Relaxed structures: Pnma SnS(100) on P63/mmc SrIn2P2(10-10)

4 cells of SnS(100) on 1 of SrIn2P2(10-10), with [010] along [1-210]; the film is strained by +3.7% and +1.0% in the plane and −1.5% along its normal. The learned potential PET-MAD placed the film on the substrate, for up to three pairs of terminations. DFT then relaxed up to 6 Å on each side of the interface, with the rest of the substrate held and the rest of the film rigid, and the same atoms of each slab alone.

The interface (28 In, 28 P, 32 S, 32 Sn and 14 Sr atoms), relaxed in r2SCAN+rVV10:
134
Lattice="4.1076 0 0 0 17.8801 0 0 0 60.48" pbc="T T F"
In 4.106 12.035 6.895
In 0.003 14.798 6.878
P 2.053 10.722 7.546
P 2.055 16.114 7.53
Sr 4.106 0.213 8.774
Sr 4.107 8.73 8.775
P 2.052 1.941 9.911
P 2.054 7.002 9.908
In 2.051 12.015 9.967
In 2.054 14.823 9.959
In 4.105 3.091 11.027
In 0 5.859 11.024
P 4.105 10.882 11.097
P 0 15.947 11.095
Sr 2.053 0.072 12.292
Sr 2.051 8.865 12.289
P 0 1.946 13.482
P 0 6.994 13.482
In 0 12.021 13.482
In 0 14.8 13.482
In 2.054 3.081 14.668
In 2.054 5.859 14.668
P 2.054 10.886 14.668
P 2.054 15.934 14.668
Sr 0 0 15.854
Sr 0 8.94 15.854
P 2.054 1.946 17.039
P 2.054 6.994 17.039
In 2.054 12.021 17.039
In 2.054 14.8 17.039
In 0 3.081 18.225
In 0 5.859 18.225
P 0 10.886 18.225
P 0 15.934 18.225
Sr 2.054 0 19.411
Sr 2.054 8.94 19.411
P 0 1.946 20.597
P 0 6.994 20.597
In 0 12.021 20.597
In 0 14.8 20.597
In 2.054 3.081 21.782
In 2.054 5.859 21.782
P 2.054 10.886 21.782
P 2.054 15.934 21.782
Sr 0 0 22.968
Sr 0 8.94 22.968
P 2.054 1.946 24.154
P 2.054 6.994 24.154
In 2.054 12.021 24.154
In 2.054 14.8 24.154
In 0 3.081 25.34
In 0 5.859 25.34
P 0 10.886 25.34
P 0 15.934 25.34
Sr 2.054 9.017 26.543
Sr 2.054 17.798 26.541
P 0 1.909 27.718
P 0 7.021 27.727
In 0 12.001 27.787
In 0 14.794 27.772
In 2.054 3.047 28.821
In 2.053 5.867 28.819
P 2.053 10.898 28.939
P 2.054 15.893 28.921
Sr 0 9.164 30.087
Sr 0 17.611 30.071
P 2.054 1.759 31.186
P 2.053 7.121 31.213
In 4.107 3.038 31.919
In 4.107 5.826 31.982
Sn 2.052 12.978 34.049
Sn 2.053 8.591 34.141
Sn 2.052 17.594 34.223
S 4.106 11.259 34.418
S 4.106 15.87 34.425
Sn 2.053 4.203 34.482
S 4.106 6.836 34.575
S 4.106 2.462 34.678
S 2.052 13.531 36.594
S 2.052 9.078 36.742
S 2.052 0.096 36.819
S 2.053 4.671 36.993
Sn 4.107 10.79 37.014
Sn 4.106 15.225 36.958
Sn 0 6.377 37.247
Sn 4.107 1.738 37.276
Sn 2.054 3.01 39.712
Sn 2.054 7.48 39.712
Sn 2.054 11.95 39.712
Sn 2.054 16.42 39.712
S 4.103 0.211 40.054
S 4.103 4.681 40.054
S 4.103 9.151 40.054
S 4.103 13.622 40.054
S 2.05 2.444 42.28
S 2.05 6.914 42.28
S 2.05 11.384 42.28
S 2.05 15.854 42.28
Sn 4.104 0.772 42.623
Sn 4.104 5.242 42.623
Sn 4.104 9.712 42.623
Sn 4.104 14.182 42.623
Sn 2.048 4.088 45.211
Sn 2.048 8.559 45.211
Sn 2.048 13.029 45.211
Sn 2.048 17.499 45.211
S 4.106 2.417 45.558
S 4.106 6.887 45.558
S 4.106 11.357 45.558
S 4.106 15.827 45.558
S 2.053 0.185 47.776
S 2.053 4.656 47.776
S 2.053 9.126 47.776
S 2.053 13.596 47.776
Sn 4.106 1.857 48.125
Sn 4.106 6.327 48.125
Sn 4.106 10.797 48.125
Sn 4.106 15.268 48.125
Sn 2.05 2.964 50.767
Sn 2.05 7.435 50.767
Sn 2.05 11.905 50.767
Sn 2.05 16.375 50.767
S 4.102 0.187 51.096
S 4.102 4.657 51.096
S 4.102 9.127 51.096
S 4.102 13.597 51.096
S 2.051 2.413 53.301
S 2.051 6.883 53.301
S 2.051 11.353 53.301
S 2.051 15.823 53.301
Sn 4.104 0.705 53.635
Sn 4.104 5.175 53.635
Sn 4.104 9.645 53.635
Sn 4.104 14.115 53.635

The strained slab of Pnma SnS(100) alone (32 S and 32 Sn atoms), relaxed in r2SCAN+rVV10:
64
Lattice="4.1076 0 0 0 17.8801 0 0 0 33.6" pbc="T T F"
Sn 2.053 4.1 7.095
Sn 2.053 8.568 7.094
Sn 2.053 13.039 7.098
Sn 2.053 17.51 7.094
S 4.107 2.402 7.43
S 4.107 6.87 7.43
S 4.106 11.341 7.431
S 4.106 15.812 7.431
S 2.053 0.158 9.622
S 2.053 4.628 9.623
S 2.053 9.098 9.621
S 2.053 13.568 9.625
Sn 4.107 1.855 9.97
Sn 4.107 6.324 9.97
Sn 4.107 10.794 9.971
Sn 4.106 15.264 9.971
Sn 2.058 2.966 12.599
Sn 2.058 7.436 12.599
Sn 2.058 11.906 12.599
Sn 2.058 16.376 12.599
S 0 0.167 12.941
S 0 4.637 12.941
S 0 9.107 12.941
S 0 13.577 12.941
S 2.054 2.399 15.167
S 2.054 6.869 15.167
S 2.054 11.339 15.167
S 2.054 15.809 15.167
Sn 0.001 0.727 15.51
Sn 0.001 5.197 15.51
Sn 0.001 9.667 15.51
Sn 0.001 14.137 15.51
Sn 2.052 4.044 18.098
Sn 2.052 8.514 18.098
Sn 2.052 12.984 18.098
Sn 2.052 17.454 18.098
S 0.003 2.372 18.445
S 0.003 6.842 18.445
S 0.003 11.312 18.445
S 0.003 15.782 18.445
S 2.057 0.141 20.663
S 2.057 4.611 20.663
S 2.057 9.081 20.663
S 2.057 13.551 20.663
Sn 0.002 1.813 21.012
Sn 0.002 6.283 21.012
Sn 0.002 10.753 21.012
Sn 0.002 15.223 21.012
Sn 2.054 2.92 23.654
Sn 2.054 7.39 23.654
Sn 2.054 11.86 23.654
Sn 2.054 16.33 23.654
S 4.106 0.142 23.983
S 4.106 4.612 23.983
S 4.106 9.082 23.983
S 4.106 13.553 23.983
S 2.055 2.369 26.188
S 2.055 6.839 26.188
S 2.055 11.309 26.188
S 2.055 15.779 26.188
Sn 0 0.66 26.522
Sn 0 5.13 26.522
Sn 0 9.6 26.522
Sn 0 14.07 26.522
